Relaxed surfaces of La2SnTe (C2/c)

Miller indices refer to the conventional cell with roughly a = 9.3 Å, b = 18.4 Å, c = 8.0 Å, beta = 125.1°. A slab's termination, or an adsorbate's site, needn't be the most stable one. Unless it was free, the lattice is the bulk crystal's, which may come from another functional.

A (001) slab with O added as an adsorbate (16 La, 1 O, 8 Sn and 8 Te atoms), relaxed in RPBE with the first 16 atoms held:
33
Lattice="9.3687 0 0 -4.6844 9.3374 0 0 0 25.6897" pbc="T T F"
Te 3.523 1.143 6.54
Te -1.19 5.861 6.534
Sn 8.141 1.203 6.552
Sn 3.497 5.802 6.556
La 5.835 3.506 6.73
La 1.241 8.165 6.732
La 1.15 3.503 6.764
La -3.595 8.171 6.773
La 8.28 1.169 9.856
La 3.501 5.834 9.862
La 3.408 1.172 9.965
Sn 1.156 3.546 9.967
Te 5.841 3.464 9.963
La -1.183 5.832 9.964
Sn -3.522 8.125 9.969
Te 1.154 8.208 9.965
Te 8.17 1.149 13.195
La 1.15 3.507 13.232
Te 3.488 5.857 13.199
La -3.463 8.173 13.207
Sn 3.502 1.183 13.252
La 5.836 3.505 13.347
Sn -1.175 5.825 13.253
La 1.066 8.173 13.277
La 8.13 1.343 16.425
La 3.548 5.688 16.425
La 3.583 0.975 16.523
La -1.149 6.063 16.521
Te -3.845 8.211 16.524
Te 1.159 3.503 16.686
Sn 5.845 3.518 16.664
Sn 1.525 8.131 16.782
O -0.62 8.201 17.167

A (001) slab (16 La, 8 Sn and 8 Te atoms), relaxed in RPBE with the first 16 atoms held:
32
Lattice="9.3687 0 0 -4.6844 9.3374 0 0 0 25.6897" pbc="T T F"
Te 3.523 1.143 6.54
Te -1.19 5.861 6.534
Sn 8.141 1.203 6.552
Sn 3.497 5.802 6.556
La 5.835 3.506 6.73
La 1.241 8.165 6.732
La 1.15 3.503 6.764
La -3.595 8.171 6.773
La 8.28 1.169 9.856
La 3.501 5.834 9.862
La 3.408 1.172 9.965
Sn 1.156 3.546 9.967
Te 5.841 3.464 9.963
La -1.183 5.832 9.964
Sn -3.522 8.125 9.969
Te 1.154 8.208 9.965
Te 8.189 1.126 13.228
Sn 3.492 1.214 13.226
La 1.155 3.508 13.227
Sn -1.187 5.789 13.227
Te 3.499 5.875 13.23
La -3.439 8.164 13.227
La 5.838 3.496 13.329
La 1.054 8.169 13.344
La 3.565 1.164 16.417
La -1.175 5.834 16.427
La 8.111 1.174 16.462
La 3.516 5.834 16.461
Sn 5.847 3.533 16.633
Te -3.537 8.192 16.649
Te 1.166 3.48 16.654
Sn 1.218 8.135 16.654

A (24-1) slab with O added as an adsorbate (24 La, 1 O, 12 Sn and 12 Te atoms), relaxed in RPBE with the first 32 atoms held:
49
Lattice="13.2742 0 0 6.5931 13.2272 0 0 0 22.3647" pbc="T T F"
Te 8.28 1.631 6.52
Te 11.595 4.938 6.513
Sn 1.684 1.658 6.64
Sn 4.973 4.963 6.632
Sn 14.915 8.226 6.561
Te 8.298 8.276 6.574
Sn 18.26 11.531 6.575
Te 11.575 11.585 6.581
La 11.664 1.587 6.748
La 4.926 1.711 6.733
La 14.965 4.954 6.685
La 4.923 8.257 6.68
La 14.965 11.504 6.743
La 8.212 11.626 6.726
La 8.225 4.947 6.788
La 11.675 8.252 6.781
La 1.604 1.646 9.939
Te 4.985 1.61 9.932
La 8.35 1.644 9.937
Sn 11.606 1.685 9.938
La 5.033 4.945 9.926
Sn 8.305 4.907 9.927
La 11.561 4.947 9.928
Te 14.926 4.982 9.932
Sn 11.602 8.215 9.925
Te 4.965 8.287 9.933
La 14.864 8.319 9.86
Te 8.265 11.532 9.932
Sn 14.902 11.604 9.939
La 18.163 11.631 9.873
La 8.341 8.188 9.991
La 11.641 11.5 10.004
La 11.681 1.65 13.076
La 15.039 4.828 13.123
La 8.308 5.008 13.117
La 5.075 8.207 13.132
Sn 1.708 1.556 13.234
La 5.002 1.808 13.156
Sn 5.024 4.995 13.247
Te 15.108 8.06 13.18
La 11.682 8.475 13.208
La 14.584 11.442 13.178
La 8.087 11.519 13.164
Te 8.334 1.637 13.34
Sn 8.294 8.288 13.302
Te 18.06 11.547 13.324
Te 11.688 4.958 13.363
Sn 11.226 11.895 13.428
O 12.761 10.335 13.876

A (24-1) slab (24 La, 12 Sn and 12 Te atoms), relaxed in RPBE with the first 32 atoms held:
48
Lattice="13.2742 0 0 6.5931 13.2272 0 0 0 22.3647" pbc="T T F"
Te 8.28 1.631 6.52
Te 11.595 4.938 6.513
Sn 1.684 1.658 6.64
Sn 4.973 4.963 6.632
Sn 14.915 8.226 6.561
Te 8.298 8.276 6.574
Sn 18.26 11.531 6.575
Te 11.575 11.585 6.581
La 11.664 1.587 6.748
La 4.926 1.711 6.733
La 14.965 4.954 6.685
La 4.923 8.257 6.68
La 14.965 11.504 6.743
La 8.212 11.626 6.726
La 8.225 4.947 6.788
La 11.675 8.252 6.781
La 1.604 1.646 9.939
Te 4.985 1.61 9.932
La 8.35 1.644 9.937
Sn 11.606 1.685 9.938
La 5.033 4.945 9.926
Sn 8.305 4.907 9.927
La 11.561 4.947 9.928
Te 14.926 4.982 9.932
Sn 11.602 8.215 9.925
Te 4.965 8.287 9.933
La 14.864 8.319 9.86
Te 8.265 11.532 9.932
Sn 14.902 11.604 9.939
La 18.163 11.631 9.873
La 8.341 8.188 9.991
La 11.641 11.5 10.004
La 11.689 1.645 13.074
La 14.986 4.879 13.129
La 8.254 5.003 13.113
La 5.015 8.193 13.134
La 11.541 8.311 13.118
La 14.829 11.568 13.08
Sn 1.666 1.631 13.239
La 4.949 1.633 13.178
Sn 4.955 4.933 13.236
La 8.304 11.56 13.181
Te 8.315 1.655 13.348
Te 11.634 4.964 13.346
Te 14.929 8.234 13.29
Sn 8.242 8.288 13.294
Te 18.201 11.545 13.296
Sn 11.576 11.596 13.304
